Relaxed structures: Fm-3m YB12(100) on Pm-3m ScRh3(100)

1 cell of YB12(100) on 2 of ScRh3(100), with [01-1] along [011]; the film is strained by +3.9% and +3.9% in the plane and −1.9% along its normal. The learned potential PET-MAD placed the film on the substrate, for up to three pairs of terminations. DFT then relaxed up to 6 Å on each side of the interface, with the rest of the substrate held and the rest of the film rigid, and the same atoms of each slab alone.

The interface (36 B, 18 Rh, 6 Sc and 3 Y atoms), relaxed in r2SCAN+rVV10:
63
Lattice="3.8909 3.8909 0 -3.8909 3.8909 0 0 0 33.6" pbc="T T F"
Sc -3.888 3.891 6.549
Sc 0.003 3.891 6.549
Rh -1.944 1.946 6.576
Rh -1.944 5.836 6.576
Rh 0 1.946 8.459
Rh -1.945 3.89 8.459
Rh 1.946 3.89 8.459
Rh 0 5.837 8.459
Sc -0.002 0.003 10.404
Rh -1.946 1.947 10.387
Rh 1.945 1.947 10.387
Sc -0.002 3.894 10.404
Rh -0.001 1.947 12.304
Rh -1.946 3.892 12.332
Rh 1.944 3.892 12.332
Rh -0.001 5.838 12.344
Sc -0.001 0.047 14.232
Sc -0.001 3.846 14.231
Rh -1.927 1.947 14.265
Rh 1.925 1.947 14.265
Rh -1.946 3.892 16.294
Rh 1.945 3.892 16.294
Rh -0.001 5.837 16.28
Rh -0.001 1.947 16.595
B -0.001 4.028 17.271
B -1.809 5.837 17.277
B 1.807 5.837 17.278
B -0.001 7.647 17.27
B -0.001 0.664 18.764
B -1.283 1.946 18.762
B 1.28 1.946 18.762
B -0.001 3.229 18.765
Y -0.001 5.837 19.685
B -1.337 3.281 19.923
B 1.335 3.281 19.922
B -2.557 4.502 19.923
B 2.555 4.502 19.924
B 0 0.636 21.129
B -1.317 1.947 21.125
B 1.316 1.946 21.125
B -0.001 3.258 21.126
B 0 4.528 22.304
B -1.306 5.837 22.306
B 1.308 5.838 22.31
B -0.001 7.149 22.311
B -2.56 3.279 23.524
B 2.559 3.278 23.523
B -1.329 4.506 23.523
B 1.33 4.506 23.521
Y 0 1.948 23.567
B -0.001 4.53 24.738
B -1.311 5.838 24.736
B 1.308 5.838 24.738
B -0.002 7.146 24.739
B 0 0.594 26.016
B -1.348 1.95 26.015
B 1.345 1.949 26.011
B 0.001 3.295 26.013
B -1.372 3.329 27.034
B 1.371 3.321 27.039
B -2.512 4.465 27.031
B 2.512 4.46 27.028
Y -0.006 5.835 27.057

The strained slab of Fm-3m YB12(100) alone (36 B and 3 Y atoms), relaxed in r2SCAN+rVV10:
39
Lattice="3.8909 3.8909 0 -3.8909 3.8909 0 0 0 23.04" pbc="T T F"
B -0.002 4.98 6.794
B -1.424 5.834 6.823
B 1.419 5.834 6.822
B -0.002 6.688 6.796
B -1.008 1.944 7.598
B 1.003 1.944 7.597
B -0.003 0.457 7.793
B -0.003 3.43 7.791
B -1.318 3.256 8.997
B 1.312 3.256 8.997
B -2.578 4.524 8.998
B 2.573 4.524 8.998
Y -0.002 5.836 9.241
B -1.333 1.945 10.247
B 1.329 1.944 10.246
B -0.003 0.662 10.28
B -0.002 3.227 10.278
B -0.003 4.525 11.489
B -1.309 5.834 11.491
B 1.306 5.835 11.495
B -0.003 7.147 11.496
B -2.562 3.276 12.71
B 2.556 3.275 12.708
B -1.332 4.503 12.708
B 1.328 4.503 12.707
Y -0.002 1.945 12.752
B -0.004 4.527 13.923
B -1.314 5.835 13.921
B 1.306 5.835 13.922
B -0.004 7.143 13.924
B -0.002 0.591 15.201
B -1.35 1.947 15.2
B 1.343 1.946 15.196
B -0.002 3.292 15.198
B -1.374 3.326 16.219
B 1.369 3.318 16.224
B -2.514 4.463 16.216
B 2.509 4.457 16.213
Y -0.008 5.832 16.242

The interface (36 B, 18 Rh, 6 Sc and 3 Y atoms), relaxed in r2SCAN+rVV10:
63
Lattice="3.8909 3.8909 0 -3.8909 3.8909 0 0 0 34.56" pbc="T T F"
Sc -3.888 3.891 6.824
Sc 0.003 3.891 6.824
Rh -1.944 1.946 6.851
Rh -1.944 5.836 6.851
Rh 0 1.946 8.734
Rh -1.945 3.89 8.734
Rh 1.946 3.89 8.734
Rh 0 5.837 8.734
Sc -0.002 0.003 10.679
Rh -1.946 1.947 10.662
Rh 1.945 1.947 10.662
Sc -0.002 3.894 10.679
Rh -0.001 1.937 12.602
Rh -1.955 3.894 12.595
Rh 1.957 3.894 12.611
Rh -0.002 5.851 12.601
Sc -0.033 3.898 14.468
Rh -1.936 1.948 14.558
Sc -3.833 3.892 14.577
Rh -1.937 5.842 14.559
Rh 1.869 3.897 16.399
Rh -0.009 2.032 16.533
Rh -1.897 3.898 16.632
Rh -0.008 5.764 16.552
B -1.486 5.361 18.147
B -1.467 2.455 18.156
B 1.22 2.721 18.204
B 1.237 5.094 18.204
Y 3.698 3.914 18.39
B -1.507 3.911 19.266
B -0.162 2.61 19.392
B -0.162 5.218 19.372
B 1.127 3.91 19.494
B -0.147 1.345 20.631
B -2.747 3.911 20.575
B -0.147 6.481 20.619
B 2.413 3.911 20.693
Y -0.151 3.913 21.848
B 1.194 1.321 21.851
B 2.446 2.553 21.873
B 2.437 5.266 21.873
B 1.185 6.498 21.851
B -0.136 1.328 23.096
B -2.715 3.912 23.098
B 2.445 3.91 23.101
B -0.134 6.495 23.105
B -0.135 2.622 24.337
B -1.455 3.912 24.329
B 1.189 3.91 24.334
B -0.134 5.197 24.338
Y 3.755 3.91 25.359
B -1.476 2.609 25.586
B 1.207 2.605 25.585
B -1.474 5.213 25.587
B 1.206 5.217 25.586
B -0.134 2.424 26.748
B -0.137 5.394 26.754
B -1.118 3.91 27.015
B 0.854 3.91 27.011
B -0.132 0.879 27.743
B -2.583 3.905 27.795
B 2.317 3.908 27.796
B -0.137 6.945 27.752

The strained slab of Fm-3m YB12(100) alone (36 B and 3 Y atoms), relaxed in r2SCAN+rVV10:
39
Lattice="3.8909 3.8909 0 -3.8909 3.8909 0 0 0 23.04" pbc="T T F"
B 1.253 2.925 6.708
B 1.254 4.926 6.708
Y 3.698 3.925 6.793
B -1.599 2.366 6.966
B -1.601 5.485 6.967
B -1.643 3.925 7.73
B -0.123 2.583 7.841
B -0.123 5.268 7.839
B 1.108 3.925 8.095
B -0.166 1.349 9.123
B -2.795 3.925 9.08
B -0.166 6.503 9.122
B 2.395 3.925 9.249
B 1.174 1.329 10.356
B 2.444 2.547 10.385
Y -0.17 3.926 10.374
B 2.439 5.302 10.383
B 1.17 6.521 10.357
B -0.149 1.343 11.602
B -2.728 3.927 11.604
B 2.432 3.925 11.608
B -0.147 6.51 11.612
B -0.148 2.637 12.843
B -1.468 3.927 12.835
B 1.176 3.925 12.84
B -0.147 5.212 12.845
Y 3.743 3.925 13.865
B -1.489 2.624 14.092
B 1.194 2.62 14.091
B -1.488 5.228 14.094
B 1.193 5.232 14.092
B -0.147 2.438 15.254
B -0.15 5.409 15.26
B -1.131 3.925 15.521
B 0.841 3.925 15.517
B -0.145 0.894 16.249
B -2.596 3.92 16.301
B 2.304 3.922 16.302
B -0.15 6.96 16.259
